Relaxed structures: P21/m MoTe2(001) on C2/m NbSb2(10-1)

3 cells of MoTe2(001) on 2 of NbSb2(10-1), with [010] along [010]; the film is strained by +4.6% and −0.5% in the plane and −3.0% along its normal. The learned potential PET-MAD placed the film on the substrate, for up to three pairs of terminations. DFT then relaxed up to 6 Å on each side of the interface, with the rest of the substrate held and the rest of the film rigid, and the same atoms of each slab alone.

The interface (12 Mo, 12 Nb, 24 Sb and 24 Te atoms), relaxed in r2SCAN+rVV10:
72
Lattice="3.6578 0 0 0 18.8983 0 0 0 38.4" pbc="T T F"
Sb 1.832 2.595 7.21
Sb 1.832 12.044 7.21
Sb 1.834 6.398 7.7
Sb 1.834 15.847 7.7
Nb 3.656 4.447 8.633
Nb 3.656 13.896 8.633
Nb 0.001 1.426 9.167
Nb 0.001 10.875 9.167
Sb 1.833 8.643 9.492
Sb 1.833 18.093 9.492
Sb 1.83 3.189 10.477
Sb 1.83 12.638 10.477
Sb 3.657 5.905 11.09
Sb 3.657 15.354 11.09
Sb 0.001 0.344 11.801
Sb 0.001 9.793 11.801
Nb 1.829 7.701 12.383
Nb 1.829 17.15 12.383
Nb 1.829 4.648 13.049
Nb 1.829 14.087 13.046
Sb 0 2.552 13.537
Sb 0 11.989 13.587
Sb 0 15.935 14.315
Sb 0 6.516 14.359
Sb 1.829 18.614 14.894
Sb 1.829 9.107 15.052
Sb 1.829 3.711 15.819
Sb 1.829 13.206 15.891
Nb 0 1.552 16.18
Nb 0 11.016 16.234
Nb 0 17.384 16.793
Nb 0 7.893 17.093
Sb 1.829 5.825 17.697
Sb 1.829 15.453 17.699
Sb 1.829 0.335 17.985
Sb 1.829 9.921 18.081
Te 0 7.493 20.242
Te 0 13.887 20.344
Te 3.657 1.211 20.71
Te 1.829 10.722 20.99
Te 1.829 4.319 21.121
Te 1.829 17.08 21.167
Mo 1.829 6.913 22.182
Mo 1.829 13.227 22.267
Mo 0 9.153 22.365
Mo 3.657 15.471 22.548
Mo 1.828 0.643 22.609
Mo 0 2.911 22.754
Te 0 11.677 23.72
Te 0 5.506 23.798
Te 0 17.931 23.99
Te 1.829 8.587 24.29
Te 1.828 14.793 24.443
Te 1.829 2.353 24.687
Te 1.829 5.44 27.212
Te 1.829 11.739 27.212
Te 1.829 18.039 27.212
Te 0 2.251 27.841
Te 0 8.55 27.841
Te 0 14.85 27.841
Mo 3.656 6.065 29.126
Mo 3.656 12.365 29.126
Mo 3.656 18.664 29.126
Mo 1.83 3.8 29.334
Mo 1.83 10.099 29.334
Mo 1.83 16.399 29.334
Te 1.829 1.299 30.662
Te 1.829 7.599 30.662
Te 1.829 13.898 30.662
Te 0.004 4.422 31.255
Te 0.004 10.721 31.255
Te 0.004 17.021 31.255

The strained slab of P21/m MoTe2(001) alone (12 Mo and 24 Te atoms), relaxed in r2SCAN+rVV10:
36
Lattice="3.6578 0 0 0 18.8983 0 0 0 24" pbc="T T F"
Te 0.002 1.166 6.628
Te 0.002 7.466 6.628
Te 0.002 13.765 6.628
Te 1.831 4.358 7.221
Te 1.831 10.658 7.221
Te 1.831 16.957 7.221
Mo 1.831 0.58 8.546
Mo 1.831 6.879 8.546
Mo 1.831 13.178 8.546
Mo 0.001 2.827 8.759
Mo 0.001 9.127 8.759
Mo 0.001 15.426 8.759
Te 0.001 5.347 10.022
Te 0.001 11.646 10.022
Te 0.001 17.945 10.022
Te 1.83 2.246 10.669
Te 1.83 8.545 10.669
Te 1.83 14.845 10.669
Te 1.834 5.608 13.341
Te 1.834 11.907 13.341
Te 1.834 18.206 13.341
Te 0.006 2.418 13.97
Te 0.006 8.718 13.97
Te 0.006 15.017 13.97
Mo 0.004 6.233 15.255
Mo 0.004 12.532 15.255
Mo 0.004 18.832 15.255
Mo 1.836 3.967 15.463
Mo 1.836 10.267 15.463
Mo 1.836 16.566 15.463
Te 1.835 1.467 16.791
Te 1.835 7.766 16.791
Te 1.835 14.066 16.791
Te 0.009 4.59 17.384
Te 0.009 10.889 17.384
Te 0.009 17.188 17.384

The interface (12 Mo, 12 Nb, 24 Sb and 24 Te atoms), relaxed in r2SCAN+rVV10:
72
Lattice="3.6578 0 0 0 18.8983 0 0 0 38.4" pbc="T T F"
Sb 1.832 2.595 7.212
Sb 1.832 12.044 7.212
Sb 1.834 6.398 7.701
Sb 1.834 15.847 7.701
Nb 3.656 4.447 8.634
Nb 3.656 13.896 8.634
Nb 0.001 1.426 9.169
Nb 0.001 10.875 9.169
Sb 1.833 8.643 9.493
Sb 1.833 18.093 9.493
Sb 1.83 3.189 10.479
Sb 1.83 12.638 10.479
Sb 3.657 5.905 11.092
Sb 3.657 15.354 11.092
Sb 0.001 0.344 11.803
Sb 0.001 9.793 11.803
Nb 1.829 7.701 12.384
Nb 1.829 17.15 12.384
Nb 1.829 14.087 13.048
Nb 1.829 4.649 13.051
Sb 0.001 2.552 13.54
Sb 0.001 11.989 13.588
Sb 0 15.935 14.317
Sb 0.001 6.517 14.361
Sb 1.83 18.616 14.896
Sb 1.83 9.108 15.054
Sb 1.83 3.712 15.823
Sb 1.83 13.208 15.893
Nb 0.001 1.553 16.184
Nb 0.002 11.017 16.235
Nb 0.002 17.384 16.795
Nb 0.002 7.896 17.095
Sb 1.832 5.829 17.701
Sb 1.831 15.454 17.701
Sb 1.831 0.334 17.987
Sb 1.831 9.925 18.083
Te 0.007 7.501 20.251
Te 0.009 13.894 20.349
Te 0.007 1.228 20.71
Te 1.837 10.73 20.996
Te 1.837 4.329 21.128
Te 1.837 17.09 21.169
Mo 1.837 6.923 22.192
Mo 1.838 13.236 22.272
Mo 0.008 9.162 22.375
Mo 1.836 0.655 22.607
Mo 0.008 15.479 22.553
Mo 0.009 2.921 22.761
Te 0.008 11.687 23.725
Te 0.008 5.515 23.807
Te 0.008 17.944 23.988
Te 1.837 8.595 24.3
Te 1.837 14.801 24.448
Te 1.838 2.354 24.692
Te 1.84 5.354 27.216
Te 1.84 11.654 27.216
Te 1.84 17.953 27.216
Te 0.005 2.156 27.842
Te 0.005 8.455 27.842
Te 0.005 14.754 27.842
Mo 0.008 5.968 29.133
Mo 0.008 12.267 29.133
Mo 0.008 18.567 29.133
Mo 1.843 3.701 29.335
Mo 1.843 10.001 29.335
Mo 1.843 16.3 29.335
Te 1.84 1.209 30.668
Te 1.84 7.508 30.668
Te 1.84 13.808 30.668
Te 0.013 4.324 31.256
Te 0.013 10.623 31.256
Te 0.013 16.922 31.256

The strained slab of P21/m MoTe2(001) alone (12 Mo and 24 Te atoms), relaxed in r2SCAN+rVV10:
36
Lattice="3.6578 0 0 0 18.8983 0 0 0 24" pbc="T T F"
Te 0.014 1.206 6.63
Te 0.014 7.505 6.63
Te 0.014 13.805 6.63
Te 1.843 4.386 7.226
Te 1.843 10.686 7.226
Te 1.843 16.985 7.226
Mo 1.843 0.611 8.545
Mo 1.843 6.91 8.545
Mo 1.843 13.209 8.545
Mo 0.014 2.856 8.769
Mo 0.014 9.155 8.769
Mo 0.014 15.455 8.769
Te 0.014 5.378 10.02
Te 0.014 11.678 10.02
Te 0.014 17.977 10.02
Te 1.842 2.254 10.676
Te 1.842 8.553 10.676
Te 1.842 14.852 10.676
Te 1.844 5.152 13.344
Te 1.844 11.452 13.344
Te 1.844 17.751 13.344
Te 0.009 1.954 13.969
Te 0.009 8.253 13.969
Te 0.009 14.552 13.969
Mo 0.012 5.766 15.261
Mo 0.012 12.065 15.261
Mo 0.012 18.365 15.261
Mo 1.847 3.499 15.463
Mo 1.847 9.799 15.463
Mo 1.847 16.098 15.463
Te 1.845 1.007 16.795
Te 1.845 7.306 16.795
Te 1.845 13.606 16.795
Te 0.017 4.122 17.384
Te 0.017 10.421 17.384
Te 0.017 16.721 17.384
